Relaxed point defects in Mg3Pd4Sb (R-3m)

Each is one defect in a periodic cell, named by the atoms that it adds and removes. Nearby atoms may have rearranged, and its site needn't be the most stable one. Unless it was free, the lattice is the bulk crystal's, which may come from another functional.

One Sb vacancy (Mg21Pd28Sb6), relaxed in r2SCAN:
55
Lattice="-2.2634 -6.5338 7.3795 -6.7902 -1.3068 -7.3795 4.5268 -5.2271 -7.3795" pbc="T T T"
Pd -2.263 -6.534 -11.969
Pd -2.313 -9.127 -10.113
Pd 0.007 -5.28 -10.113
Pd -4.484 -5.194 -10.113
Mg -2.263 -6.534 -9.111
Pd 0.003 -7.867 -8.293
Pd -4.551 -7.83 -8.293
Pd -2.242 -3.905 -8.293
Mg -2.281 -9.129 -7.358
Mg -0.007 -5.252 -7.358
Mg -4.502 -5.22 -7.358
Pd -4.56 -10.448 -6.46
Pd 2.275 -6.566 -6.46
Pd -4.505 -2.587 -6.46
Pd -2.263 -6.534 -6.402
Mg -2.277 -11.718 -5.58
Mg -4.497 -7.827 -5.56
Mg -0.026 -7.821 -5.56
Mg -2.267 -3.953 -5.56
Mg 2.233 -3.953 -5.58
Mg -6.747 -3.93 -5.58
Pd -2.261 -9.077 -4.594
Pd -4.468 -5.265 -4.594
Pd -0.062 -5.26 -4.594
Sb -4.501 -10.426 -3.691
Sb -0.012 -10.418 -3.688
Sb -6.753 -6.542 -3.688
Sb 2.226 -6.526 -3.691
Sb -4.515 -2.65 -3.691
Sb -0.026 -2.642 -3.688
Pd -4.465 -7.808 -2.785
Pd -0.059 -7.803 -2.785
Pd -2.266 -3.99 -2.785
Mg -6.76 -9.115 -1.799
Mg -2.26 -9.115 -1.82
Mg 2.22 -9.138 -1.799
Mg -4.5 -5.247 -1.82
Mg -0.03 -5.24 -1.82
Mg -2.25 -1.349 -1.799
Pd -2.263 -6.534 -0.978
Pd -0.022 -10.48 -0.92
Pd -6.802 -6.502 -0.92
Pd 0.034 -2.619 -0.92
Mg -4.52 -7.816 -0.022
Mg -0.025 -7.847 -0.022
Mg -2.245 -3.938 -0.022
Mg 0 0 0
Pd -2.285 -9.163 0.913
Pd -4.53 -5.201 0.913
Pd 0.024 -5.238 0.913
Mg -2.263 -6.534 1.731
Pd -0.042 -7.873 2.734
Pd -4.534 -7.788 2.734
Pd -2.214 -3.941 2.734
Pd -2.263 -6.534 4.59
